Relaxed point defects in Te4InMg2Li (I-42m)

Each is one defect in a periodic cell, named by the atoms that it adds and removes. Nearby atoms may have rearranged, and its site needn't be the most stable one. Unless it was free, the lattice is the bulk crystal's, which may come from another functional.

Te in place of one Mg atom (In6Li6Mg11Te25, charge +1, atomic moments summing to 0.6 μB), relaxed in r2SCAN+rVV10:
48
Lattice="3.2279 -9.6835 -6.3523 3.2279 9.6835 -6.3523 9.6835 -3.2279 6.3523" pbc="T T T"
Te 6.073 2.855 -9.916
Mg 6.474 -3.192 -9.496
Mg 9.77 -0.064 -9.464
Te 4.851 -4.836 -7.944
Te 8.068 -1.572 -7.902
Te 4.721 1.471 -7.691
Li 6.554 -6.325 -6.436
In 3.297 -3.102 -6.425
Li 12.872 -0.053 -6.438
In 9.714 -3.202 -6.327
Li 6.578 -0.017 -6.26
In 9.698 3.228 -6.336
Li 6.467 6.408 -6.343
In 3.154 3.331 -6.206
Te 5.095 -8.168 -4.941
Te 8.075 -4.832 -4.76
Te 14.548 -4.822 -4.751
Te 4.889 -1.564 -4.754
Te 11.33 -1.536 -4.761
Te 8.079 1.627 -4.718
Te 4.888 4.892 -4.708
Mg 9.693 -6.455 -3.195
Mg 6.443 -3.252 -3.169
Mg 12.88 -3.217 -3.214
Mg 3.24 0.016 -3.17
Mg 9.695 6.454 -3.161
Mg 9.668 -0.013 -3.136
Mg 6.471 3.233 -3.123
Mg 12.838 3.277 -3.114
Te 11.318 -11.305 -1.558
Te 8.102 -8.065 -1.587
Te 4.799 -4.878 -1.595
Te 11.254 -4.78 -1.61
Te 1.7 -1.698 -1.612
Te 8.065 -1.652 -1.571
Te 4.829 1.625 -1.562
Te 8.105 4.842 -1.551
Te 11.257 1.64 -1.544
In 0.053 -0.077 -0.067
Li 9.679 -3.207 -0.003
In 6.465 -0.004 0.019
Li 9.689 3.267 0.034
Te 11.092 -7.878 1.37
Te 8.094 -4.794 1.572
Te 4.837 -1.667 1.569
Te 11.248 -1.637 1.625
Te 8.098 1.64 1.579
Mg 9.656 0.013 3.191

Li in place of one Te atom (In6Li7Mg12Te23, charge +3), relaxed in r2SCAN+rVV10:
48
Lattice="3.2279 -9.6835 -6.3523 3.2279 9.6835 -6.3523 9.6835 -3.2279 6.3523" pbc="T T T"
Mg 6.293 -3.266 -9.627
Mg 9.988 -0.447 -9.057
Mg 6.042 3.606 -9.071
Te 7.939 -1.779 -7.86
Li 7.912 -5.032 -7.76
Te 4.894 -4.938 -7.821
Te 4.834 1.533 -7.825
Li 12.836 -0.029 -6.39
In 3.263 -3.187 -6.295
Li 6.41 -0.101 -6.311
In 9.606 3.156 -6.252
In 9.73 -3.205 -6.154
Li 6.332 6.308 -6.239
Li 6.292 -6.589 -6.055
Te 8.039 1.424 -4.758
Te 8.006 -4.887 -4.7
Te 14.284 -4.915 -4.736
Te 4.82 -1.574 -4.665
Te 11.311 -1.516 -4.696
Te 4.806 4.725 -4.607
Mg 12.895 3.084 -3.285
Mg 9.499 6.366 -3.265
Mg 6.491 2.995 -3.178
Mg 9.702 -6.473 -3.134
Mg 6.431 -3.187 -3.112
Mg 12.82 -3.173 -3.089
Mg 3.174 0.031 -3.106
Mg 9.672 0.004 -3.017
Te 11.131 -11.344 -1.653
Te 8.03 -8.049 -1.568
Te 1.622 -1.781 -1.602
Te 11.271 -4.851 -1.526
Te 4.843 -4.807 -1.488
Te 8.051 -1.636 -1.494
Te 11.332 1.627 -1.5
Te 7.947 4.778 -1.539
Te 4.729 1.655 -1.415
In 12.367 5.891 -0.492
Li 9.589 -3.319 0.031
Li 9.538 3.095 -0.02
In 12.827 -0.097 0.123
In 6.453 -0.011 0.1
Te 11.296 -8.198 1.473
Te 4.678 -1.658 1.525
Te 8.018 -4.897 1.639
Te 11.176 -1.741 1.627
Te 8.079 1.574 1.69
Mg 9.704 -0.065 3.232

Li in place of one Te atom (In6Li7Mg12Te23, charge -1), relaxed in r2SCAN+rVV10:
48
Lattice="3.2279 -9.6835 -6.3523 3.2279 9.6835 -6.3523 9.6835 -3.2279 6.3523" pbc="T T T"
Mg 6.372 -3.204 -9.621
Te 4.853 -4.955 -8.013
Te 8.012 -1.596 -8.004
Te 4.873 1.57 -8.003
In 9.643 -3.217 -6.422
Li 6.438 -0.016 -6.419
In 3.689 -9.111 -6.272
Li 6.184 -6.707 -6.299
Li 12.947 -0.103 -6.297
In 9.718 3.247 -6.209
Te 14.692 -4.678 -4.887
Te 4.862 -1.648 -4.858
Te 7.953 -4.973 -4.797
Te 8.007 1.561 -4.754
Te 4.835 4.851 -4.817
Te 11.247 -1.689 -4.706
Mg 5.981 -9.274 -3.292
Mg 3.66 -6.988 -3.315
Mg 9.73 -6.524 -3.179
Mg 12.976 -3.359 -3.21
Mg 6.402 -3.218 -3.179
Mg 3.167 -0.125 -3.241
Mg 6.373 3.213 -3.185
Mg 9.629 -0.041 -3.137
Li 6.516 -6.432 -2.954
Te 11.169 -11.245 -1.694
Te 11.29 -4.899 -1.56
Te 1.592 -1.661 -1.647
Te 4.704 1.606 -1.629
Te 11.276 1.613 -1.627
Te 8.048 4.812 -1.63
Te 8.07 -8.119 -1.515
Te 4.808 -4.885 -1.546
Te 8.006 -1.656 -1.534
In 12.909 -0.041 -0.055
In 12.91 -6.611 -0.012
Li 9.648 -3.293 0.006
Li 3.162 -3.154 -0.046
In 6.33 0.017 0.005
Li 9.822 3.374 -0.027
Te 8.087 1.686 1.439
Te 11.258 -1.655 1.541
Te 4.567 -1.419 1.629
Te 11.501 -8.351 1.665
Te 8.091 -4.826 1.709
Mg 9.825 -6.588 3.148
Mg 6.305 -3.095 3.123
Mg 9.561 -0.028 3.091

Li in place of one Te atom (In6Li7Mg12Te23, charge -3), relaxed in r2SCAN+rVV10:
48
Lattice="3.2279 -9.6835 -6.3523 3.2279 9.6835 -6.3523 9.6835 -3.2279 6.3523" pbc="T T T"
Mg 6.255 -3.243 -9.583
Mg 6.931 2.764 -9.509
Te 7.964 -1.652 -7.957
Te 4.995 -5.159 -7.923
Te 4.877 1.492 -7.894
Li 7.705 -5.209 -7.59
Li 6.374 -0.15 -6.271
In 3.207 3.089 -6.313
Li 6.39 6.534 -6.273
In 3.637 -9.192 -6.207
In 9.567 -3.203 -6.215
In 9.701 3.199 -6.22
Li 5.844 -7.022 -5.967
Te 7.808 -5.053 -4.791
Te 14.568 -4.703 -4.802
Te 11.352 -1.589 -4.807
Te 8.047 1.425 -4.69
Te 4.815 4.797 -4.72
Te 4.851 -1.676 -4.643
Mg 5.998 -9.193 -3.176
Mg 13.082 2.937 -3.155
Mg 6.369 3.025 -3.2
Mg 9.375 6.572 -3.173
Mg 9.596 -6.482 -3.128
Mg 6.377 -3.328 -3.066
Mg 12.848 -3.304 -3.13
Mg 9.693 -0.181 -3.06
Mg 3.163 -0.138 -3.113
Te 11.167 -11.343 -1.694
Te 10.87 -4.546 -1.624
Te 1.541 -1.734 -1.579
Te 7.884 4.765 -1.561
Te 8.059 -8.138 -1.457
Te 8.25 -1.97 -1.518
Te 11.259 1.541 -1.514
Te 4.53 1.732 -1.502
Te 4.76 -4.897 -1.392
In 12.789 -6.479 -0.224
In 6.414 -0.082 -0.139
Li 9.832 -9.703 -0.008
Li 9.697 3.3 0.065
Li 9.537 -3.383 0.364
Te 11.228 -1.719 1.641
Te 8.059 1.692 1.624
Te 11.543 -8.419 1.728
Te 4.513 -1.379 1.713
Te 7.962 -4.969 1.917
Mg 9.58 -0.036 3.166

Li in place of one Te atom (In6Li7Mg12Te23, charge -2, atomic moments summing to 0.6 μB), relaxed in r2SCAN+rVV10:
48
Lattice="3.2279 -9.6835 -6.3523 3.2279 9.6835 -6.3523 9.6835 -3.2279 6.3523" pbc="T T T"
Mg 6.248 -3.175 -9.603
Te 7.978 -1.642 -7.979
Te 4.883 -5.035 -7.917
Te 4.877 1.532 -7.907
Li 7.678 -5.227 -7.624
Li 6.409 -0.103 -6.346
Li 12.975 -0.077 -6.32
In 9.715 3.218 -6.255
Li 6.359 6.484 -6.258
In 3.656 -9.184 -6.239
In 9.582 -3.198 -6.226
Li 5.843 -7.02 -5.992
Te 14.591 -4.673 -4.869
Te 7.818 -5.054 -4.774
Te 4.878 -1.64 -4.697
Te 11.314 -1.631 -4.686
Te 8.059 1.449 -4.744
Te 4.778 4.779 -4.658
Mg 5.978 -9.168 -3.174
Mg 3.734 -6.944 -3.159
Mg 6.424 3.029 -3.212
Mg 13.028 2.998 -3.154
Mg 9.436 6.525 -3.172
Mg 9.593 -6.525 -3.125
Mg 6.348 -3.337 -3.07
Mg 12.918 -3.339 -3.119
Mg 3.139 -0.144 -3.134
Mg 9.643 -0.12 -3.044
Te 11.146 -11.326 -1.673
Te 11.145 -4.831 -1.553
Te 1.569 -1.749 -1.582
Te 7.908 4.76 -1.569
Te 8.059 -8.162 -1.463
Te 8.037 -1.776 -1.479
Te 4.627 1.644 -1.509
Te 11.247 1.569 -1.512
Te 4.739 -4.892 -1.408
In 12.881 -0.117 0.034
Li 9.712 3.327 0.022
In 12.841 -6.566 0.062
Li 9.574 -3.361 0.138
In 6.343 -0.049 0.081
Te 11.214 -1.725 1.62
Te 8.066 1.684 1.578
Te 11.478 -8.447 1.75
Te 4.493 -1.423 1.74
Te 8.023 -4.909 1.809
Mg 9.558 -0.066 3.161

Mg in place of one Te atom (In6Li6Mg13Te23, charge +2), relaxed in r2SCAN+rVV10:
48
Lattice="3.2279 -9.6835 -6.3523 3.2279 9.6835 -6.3523 9.6835 -3.2279 6.3523" pbc="T T T"
Mg 6.27 -3.145 -9.696
Mg 9.921 -0.423 -9.101
Mg 6.062 3.508 -9.126
Te 4.792 -4.941 -7.959
Li 7.756 -5.088 -7.855
Te 7.926 -1.805 -7.832
Te 4.777 1.518 -7.812
Mg 5.836 -7.042 -6.251
Li 6.397 -0.085 -6.323
Li 12.815 -0.119 -6.326
Li 6.336 6.408 -6.266
In 3.704 -9.149 -6.197
In 9.635 -3.339 -6.165
In 9.64 3.171 -6.229
Te 14.704 -4.536 -4.875
Te 7.793 -5.122 -4.81
Te 4.809 -1.667 -4.775
Te 8.052 1.418 -4.758
Te 11.217 -1.687 -4.652
Te 4.784 4.747 -4.602
Mg 9.638 -6.578 -3.201
Mg 6.348 -3.304 -3.167
Mg 12.929 -3.317 -3.159
Mg 3.114 -0.172 -3.159
Mg 6.514 3.045 -3.218
Mg 12.885 3.237 -3.075
Mg 9.664 6.411 -3.072
Mg 9.653 -0.054 -3.013
Te 11.236 -4.919 -1.624
Te 7.977 -1.712 -1.559
Te 11.232 -11.307 -1.507
Te 8.032 -8.106 -1.521
Te 4.796 -4.857 -1.463
Te 1.576 -1.647 -1.455
Te 4.714 1.567 -1.548
Te 11.277 1.591 -1.485
Te 7.958 4.75 -1.531
In 12.828 -6.503 0.039
Li 9.614 -3.334 -0.013
Li 9.808 3.373 0.046
In 12.789 -0.1 0.144
In 6.441 -0.043 0.073
Te 8.104 1.659 1.514
Te 11.173 -8.152 1.582
Te 11.16 -1.759 1.65
Te 4.776 -1.699 1.61
Te 8.034 -4.867 1.656
Mg 9.504 -0.099 3.148

Mg in place of one Te atom (In6Li6Mg13Te23, charge +4), relaxed in r2SCAN+rVV10:
48
Lattice="3.2279 -9.6835 -6.3523 3.2279 9.6835 -6.3523 9.6835 -3.2279 6.3523" pbc="T T T"
Mg 6.486 -3.364 -9.643
Mg 10.082 -0.532 -9.139
Mg 5.843 3.752 -9.077
Te 4.832 -4.866 -7.976
Te 7.967 -1.691 -7.931
Te 4.85 1.543 -7.942
Li 6.817 -6.045 -6.701
In 9.807 -3.182 -6.466
In 3.301 -3.147 -6.419
Li 6.447 -0.015 -6.4
Li 12.968 -0.149 -6.33
Li 6.256 6.511 -6.311
In 9.565 3.165 -6.031
Te 4.845 -1.524 -4.802
Te 11.254 -1.544 -4.793
Te 4.887 4.742 -4.843
Te 14.472 -4.912 -4.739
Te 8.121 -4.783 -4.662
Te 7.929 1.469 -4.691
Mg 12.885 -3.166 -3.254
Mg 9.566 6.381 -3.283
Mg 9.919 -6.432 -3.165
Mg 6.481 -2.959 -3.191
Mg 3.192 0.049 -3.233
Mg 6.546 -6.319 -3.108
Mg 9.676 0.01 -3.09
Mg 6.361 3.157 -3.122
Te 11.18 -11.32 -1.706
Te 1.625 -1.727 -1.746
Te 8.022 -8.013 -1.583
Te 4.885 -4.819 -1.583
Te 11.329 -4.743 -1.581
Te 11.335 1.631 -1.599
Te 8.087 4.728 -1.588
Te 8.12 -1.619 -1.505
Te 4.741 1.572 -1.515
In 12.44 5.949 -0.508
Li 9.664 -3.279 -0.049
In 12.835 -0.098 0.013
In 6.486 0.031 0.003
Li 9.694 3.138 -0.004
Te 11.289 -8.094 1.376
Te 4.782 -1.68 1.441
Te 8.077 -4.818 1.55
Te 11.193 -1.705 1.542
Te 8.116 1.595 1.589
Mg 9.649 -6.559 3.009
Mg 9.71 -0.05 3.144

Mg in place of one Te atom (In6Li6Mg13Te23, charge +3, atomic moments summing to 0.4 μB), relaxed in r2SCAN+rVV10:
48
Lattice="3.2279 -9.6835 -6.3523 3.2279 9.6835 -6.3523 9.6835 -3.2279 6.3523" pbc="T T T"
Mg 6.305 -3.152 -9.711
Mg 9.983 -0.46 -8.999
Mg 6.045 3.574 -9.036
Te 4.794 -4.92 -7.96
Li 7.826 -5.018 -7.924
Te 7.926 -1.822 -7.825
Te 4.796 1.516 -7.804
Mg 5.999 -6.866 -6.319
Li 6.416 -0.088 -6.328
Li 12.794 -0.079 -6.254
In 9.637 3.171 -6.197
Li 6.363 6.378 -6.186
In 9.634 -3.341 -6.14
Te 14.582 -4.616 -4.852
Te 7.799 -5.112 -4.775
Te 4.835 -1.656 -4.773
Te 8.05 1.408 -4.749
Te 11.201 -1.669 -4.643
Te 4.787 4.728 -4.604
Mg 9.638 -6.582 -3.175
Mg 3.158 -0.112 -3.209
Mg 6.542 3.049 -3.214
Mg 6.341 -3.29 -3.139
Mg 12.887 -3.266 -3.119
Mg 12.874 3.195 -3.121
Mg 9.624 6.381 -3.11
Mg 9.647 -0.04 -2.993
Te 11.167 -11.227 -1.569
Te 11.233 -4.914 -1.616
Te 8.047 -8.09 -1.48
Te 1.668 -1.709 -1.519
Te 7.981 -1.707 -1.546
Te 4.729 1.568 -1.537
Te 11.295 1.594 -1.481
Te 7.957 4.757 -1.512
Te 4.814 -4.826 -1.412
In 0.141 0.192 -0.133
In 12.832 -6.466 0.05
Li 9.597 -3.345 -0.032
Li 9.756 3.305 0.013
In 6.457 -0.057 0.093
In 12.794 -0.113 0.137
Te 8.09 1.669 1.523
Te 11.223 -8.16 1.588
Te 11.147 -1.77 1.623
Te 4.761 -1.674 1.628
Te 8.046 -4.862 1.669
Mg 9.556 -0.064 3.103

In in place of one Te atom (In7Li6Mg12Te23, charge +1), relaxed in r2SCAN+rVV10:
48
Lattice="3.2279 -9.6835 -6.3523 3.2279 9.6835 -6.3523 9.6835 -3.2279 6.3523" pbc="T T T"
In 6.367 0.558 -12.048
Mg 6.303 2.861 -9.801
Mg 6.219 -3.278 -9.569
Mg 9.859 -0.354 -9.359
Te 7.965 -1.726 -7.91
Te 4.824 1.491 -7.882
Te 4.89 -5.033 -7.699
Li 7.808 -5.124 -7.578
Li 6.283 6.381 -6.538
In 9.594 3.219 -6.369
Li 6.399 -0.088 -6.308
In 3.212 3.165 -6.293
In 3.209 -3.265 -6.196
In 9.837 -3.091 -6.241
In 6.143 -7.175 -5.467
Te 8.069 1.475 -4.787
Te 14.361 -4.89 -4.743
Te 8.133 -4.78 -4.725
Te 11.439 -1.521 -4.675
Te 4.809 4.817 -4.659
Te 4.791 -1.569 -4.64
Mg 6.518 3.121 -3.261
Mg 9.726 -6.513 -3.162
Mg 9.664 6.451 -3.152
Mg 12.84 -3.362 -3.055
Mg 6.355 -3.267 -3.104
Mg 9.717 -0.008 -3.094
Mg 3.084 -0.039 -3.005
Mg 12.927 3.395 -2.952
Te 4.68 -5.083 -1.786
Te 7.977 -8.088 -1.668
Te 8.065 -1.676 -1.571
Te 7.993 4.817 -1.578
Te 11.158 -11.278 -1.518
Te 11.216 -4.924 -1.453
Te 4.838 1.648 -1.506
Te 11.311 1.619 -1.513
Te 1.418 -1.337 -1.24
Li 9.672 -9.554 -0.045
Li 9.645 3.217 -0.032
Li 9.621 -3.267 0.078
In 6.515 -0.029 0.072
Te 4.773 -1.75 1.45
Te 8.01 -4.887 1.61
Te 11.246 -1.678 1.637
Te 8.147 1.602 1.625
Te 11.203 -8.054 1.722
Mg 9.637 -0.111 3.287

In in place of one Te atom (In7Li6Mg12Te23, charge +3), relaxed in r2SCAN+rVV10:
48
Lattice="3.2279 -9.6835 -6.3523 3.2279 9.6835 -6.3523 9.6835 -3.2279 6.3523" pbc="T T T"
Mg 6.35 -3.263 -9.609
Mg 6.225 3.475 -9.26
Mg 9.894 -0.333 -9.184
Te 7.938 -1.718 -7.873
Te 4.877 1.552 -7.888
Te 4.893 -4.945 -7.811
Li 7.767 -5.18 -7.567
Li 12.845 -0.019 -6.414
In 3.257 -3.169 -6.296
Li 6.409 -0.057 -6.311
In 9.615 3.171 -6.253
Li 6.339 6.309 -6.273
In 9.739 -3.165 -6.227
In 5.819 -6.988 -5.515
Te 8.017 -4.862 -4.7
Te 14.338 -4.909 -4.733
Te 4.835 -1.564 -4.676
Te 11.318 -1.511 -4.715
Te 8.027 1.459 -4.74
Te 4.821 4.733 -4.629
Mg 12.908 3.087 -3.277
Mg 9.516 6.363 -3.251
Mg 6.462 3.029 -3.157
Mg 9.713 -6.471 -3.123
Mg 6.424 -3.173 -3.095
Mg 12.848 -3.166 -3.12
Mg 3.166 0.034 -3.13
Mg 9.67 0.006 -3.043
Te 11.16 -11.332 -1.66
Te 8.021 -8.047 -1.582
Te 1.639 -1.767 -1.612
Te 4.843 -4.818 -1.511
Te 11.288 -4.831 -1.546
Te 8.051 -1.62 -1.496
Te 11.324 1.632 -1.521
Te 7.96 4.773 -1.534
Te 4.691 1.65 -1.379
In 12.426 5.943 -0.463
Li 9.606 -3.303 0.021
Li 9.571 3.119 -0.017
In 12.874 -0.07 0.062
In 6.454 -0.014 0.117
Te 11.305 -8.188 1.461
Te 4.689 -1.669 1.527
Te 8.038 -4.886 1.629
Te 11.22 -1.717 1.577
Te 8.089 1.591 1.683
Mg 9.72 -0.077 3.195

In in place of one Te atom (In7Li6Mg12Te23, charge -1), relaxed in r2SCAN+rVV10:
48
Lattice="3.2279 -9.6835 -6.3523 3.2279 9.6835 -6.3523 9.6835 -3.2279 6.3523" pbc="T T T"
Mg 6.431 -3.165 -9.535
Te 8.165 -1.588 -7.994
Te 4.862 1.717 -7.961
Te 4.827 -4.849 -7.934
Li 6.567 -6.367 -6.508
Li 6.52 0.054 -6.496
In 3.553 -9.392 -6.283
In 9.607 -3.278 -6.312
Li 12.997 -0.1 -6.294
Li 6.325 6.499 -6.29
Te 4.946 -1.54 -4.851
Te 14.621 -4.778 -4.836
Te 11.294 -1.64 -4.766
Te 8.051 1.604 -4.792
Te 7.979 -4.948 -4.686
Te 4.808 4.823 -4.714
In 4.764 -8.119 -4.114
Mg 6.765 -9.711 -3.158
Mg 6.43 -3.198 -3.156
Mg 13.029 -3.204 -3.24
Mg 3.218 -0.096 -3.201
Mg 9.719 0.027 -3.205
Mg 6.439 3.197 -3.16
Mg 12.868 3.263 -3.156
Mg 9.719 -6.461 -3.109
Mg 3.154 -6.154 -3.136
Mg 9.696 6.413 -3.14
Te 11.245 -11.315 -1.601
Te 11.338 -4.74 -1.624
Te 1.631 -1.676 -1.631
Te 8.138 -1.619 -1.617
Te 4.813 1.549 -1.58
Te 11.265 1.633 -1.555
Te 8.051 4.792 -1.555
Te 4.823 -4.668 -1.452
Te 8.237 -8.079 -1.426
In 6.458 -6.434 -0.021
In 12.914 -6.388 -0.008
Li 9.693 -3.231 -0.007
In 6.5 -0.036 0.015
Li 9.738 3.29 0.03
In 12.853 -0.05 0.055
Te 11.209 -7.962 1.526
Te 4.906 -1.731 1.534
Te 8.084 -4.808 1.572
Te 8.091 1.669 1.567
Te 11.22 -1.661 1.657
Mg 9.589 -0.008 3.21

In in place of one Te atom (In7Li6Mg12Te23, charge +2, atomic moments summing to 0.5 μB), relaxed in r2SCAN+rVV10:
48
Lattice="3.2279 -9.6835 -6.3523 3.2279 9.6835 -6.3523 9.6835 -3.2279 6.3523" pbc="T T T"
Mg 6.317 -3.188 -9.633
Mg 6.167 3.513 -9.183
Mg 9.965 -0.424 -9.095
Te 4.824 -4.937 -7.886
Te 7.965 -1.773 -7.822
Te 4.862 1.548 -7.838
Li 7.703 -5.138 -7.611
In 3.388 -9.485 -6.382
Li 12.875 -0.032 -6.385
In 3.22 -3.192 -6.307
Li 6.456 -0.051 -6.316
Li 6.348 6.372 -6.268
In 3.184 3.158 -6.234
In 9.632 3.177 -6.229
In 9.74 -3.234 -6.131
In 5.594 -7.147 -5.735
Te 14.563 -4.7 -4.818
Te 7.954 -4.937 -4.743
Te 4.859 -1.589 -4.736
Te 11.338 -1.548 -4.664
Te 8.049 1.464 -4.705
Te 4.821 4.755 -4.59
Mg 9.681 -6.49 -3.151
Mg 6.416 -3.219 -3.128
Mg 12.927 -3.247 -3.133
Mg 3.163 -0.074 -3.137
Mg 6.472 3.048 -3.129
Mg 12.916 3.182 -3.146
Mg 9.633 6.357 -3.143
Mg 9.696 -0.014 -3.012
Te 11.184 -11.292 -1.614
Te 11.266 -4.841 -1.569
Te 8.035 -8.064 -1.547
Te 4.842 -4.821 -1.476
Te 1.636 -1.709 -1.539
Te 8.016 -1.626 -1.51
Te 11.327 1.617 -1.484
Te 7.969 4.779 -1.516
Te 4.658 1.627 -1.421
Li 9.619 -3.276 0.02
Li 9.735 3.292 0.008
In 6.437 0.012 0.114
Te 11.268 -8.143 1.534
Te 8.07 -4.883 1.635
Te 4.77 -1.698 1.585
Te 11.215 -1.712 1.631
Te 8.106 1.682 1.583
Mg 9.59 -0.058 3.154

In in place of one Mg atom (In7Li6Mg11Te24, charge -1), relaxed in r2SCAN+rVV10:
48
Lattice="3.2279 -9.6835 -6.3523 3.2279 9.6835 -6.3523 9.6835 -3.2279 6.3523" pbc="T T T"
Mg 6.477 -3.277 -9.572
Mg 9.438 0.143 -9.611
In 5.899 3.81 -9.34
Te 8.038 -1.635 -7.956
Te 4.869 -4.847 -7.946
Te 4.89 1.335 -7.809
In 9.68 -3.251 -6.356
Li 6.371 -6.502 -6.291
In 3.307 3.064 -6.331
Li 6.596 6.368 -6.289
Li 6.558 -0.097 -6.215
Te 8.05 -4.878 -4.776
Te 14.535 -4.907 -4.825
Te 11.33 -1.575 -4.832
Te 4.905 4.783 -4.772
Te 4.551 -7.854 -4.693
Te 4.858 -1.685 -4.714
Te 8.17 1.596 -4.725
Mg 12.972 -3.198 -3.275
Mg 9.687 -6.475 -3.162
Mg 6.501 3.175 -3.161
Mg 9.605 6.499 -3.173
Mg 6.494 -3.28 -3.095
Mg 3.253 -0.043 -3.142
Mg 9.759 -0.008 -3.136
Te 7.986 -8.124 -1.719
Te 11.278 -4.705 -1.728
Te 11.316 -11.329 -1.633
Te 11.45 1.56 -1.589
Te 8.107 4.799 -1.564
Te 1.757 -1.7 -1.492
Te 8.124 -1.617 -1.55
Te 4.818 1.633 -1.548
Te 5.068 -4.859 -1.383
Li 9.571 -9.8 -0.26
In 12.89 -6.356 -0.123
Li 9.762 3.147 -0.074
Li 9.697 -3.264 0.017
In 0.052 -0.004 -0.003
In 6.453 -0.013 0.028
In 6.709 -6.437 0.13
Te 10.799 -7.767 0.948
Te 11.278 -1.677 1.639
Te 4.746 -1.533 1.646
Te 8.113 1.642 1.566
Te 8.177 -4.723 1.776
Mg 9.838 -6.467 3.181
Mg 9.689 0.009 3.179

In in place of one Mg atom (In13Li12Mg23Te48, charge +1), relaxed in r2SCAN+rVV10:
96
Lattice="-9.6835 -9.6835 -6.3523 9.6835 -9.6835 -6.3523 6.4557 -6.4557 12.7047" pbc="T T T"
Te 1.64 -17.748 -11.147
In 0.002 -16.137 -9.527
Te 1.61 -14.497 -7.909
Li 6.452 -12.922 -6.357
Li 0.027 -19.385 -6.348
In 3.259 -16.197 -6.312
In -3.263 -16.082 -6.31
Li -0.035 -12.887 -6.341
Te 4.866 -20.96 -4.778
Te 1.581 -17.787 -4.755
Te -1.584 -14.49 -4.758
Te 4.854 -14.505 -4.769
Te -4.866 -11.309 -4.777
Te 1.591 -11.325 -4.781
Te 8.047 -11.328 -4.763
Te -1.58 -8.045 -4.766
Te 4.846 -8.046 -4.775
Mg 3.231 -19.391 -3.17
Mg 0.002 -16.135 -3.154
Mg 6.457 -16.146 -3.174
Mg -3.232 -12.893 -3.161
Mg 3.221 -12.904 -3.17
Mg 9.691 -12.931 -3.173
Mg 0.004 -9.688 -3.173
Mg 6.424 -9.699 -3.215
Mg 3.205 -6.46 -3.179
Mg -3.205 -6.444 -3.176
Mg -6.441 -9.716 -3.139
Te 4.811 -17.74 -1.574
Te 8.084 -14.551 -1.583
Te -4.813 -14.546 -1.583
Te 1.645 -14.546 -1.577
Te -1.627 -11.275 -1.577
Te 4.826 -11.268 -1.581
Te 11.273 -11.288 -1.578
Te -4.808 -8.094 -1.593
Te 1.634 -8.094 -1.579
Te 8.072 -8.092 -1.56
Te -1.626 -4.815 -1.573
Te 4.807 -4.815 -1.591
In 6.514 -19.339 -0.042
Li -3.224 -16.136 0
Li 3.228 -16.138 0.006
Li 9.691 -16.133 -0.01
In 0.007 -12.909 0
In 6.456 -12.914 0
Li -3.215 -9.688 0.004
Li 3.225 -9.683 -0.006
In 0.001 -6.459 0.004
Li 3.219 -3.223 0.007
Te 4.818 -20.983 1.559
Te 1.642 -17.739 1.578
Te 8.093 -17.722 1.59
Te -1.624 -14.549 1.576
Te 4.814 -14.54 1.579
Te 11.274 -14.543 1.581
Te 1.644 -11.279 1.577
Te 8.092 -11.268 1.569
Te -1.634 -8.092 1.587
Te 4.823 -8.096 1.577
Te 1.639 -4.825 1.579
Mg 9.717 -19.353 3.134
Mg 3.212 -19.335 3.215
Mg 12.897 -16.151 3.164
Mg 0.009 -16.133 3.17
Mg 6.448 -16.118 3.176
Mg -3.222 -12.917 3.155
Mg 3.227 -12.907 3.181
Mg 9.687 -12.903 3.172
Mg 0.02 -9.678 3.164
Mg 6.464 -9.685 3.179
Mg 3.23 -6.45 3.179
Te -1.584 -17.764 4.775
Te 4.867 -17.76 4.774
Te 11.309 -17.784 4.779
Te 1.587 -14.501 4.779
Te 8.047 -14.491 4.765
Te 14.487 -14.491 4.756
Te -1.578 -11.333 4.756
Te 4.872 -11.319 4.767
Te 11.322 -11.323 4.785
Te 1.6 -8.047 4.77
Te 8.046 -8.046 4.774
In 16.083 -16.166 6.31
In 9.667 -16.137 6.342
Li 0.03 -12.876 6.342
Li 12.886 -12.948 6.344
In 3.247 -9.675 6.341
In 3.232 -16.122 6.362
Li 6.457 -12.906 6.352
In 9.677 -9.685 6.353
In 3.235 -3.239 6.356
Te 1.615 -11.318 7.928
Te 8.043 -11.312 7.936
Te 4.87 -8.043 7.935
Mg 6.454 -9.681 9.53
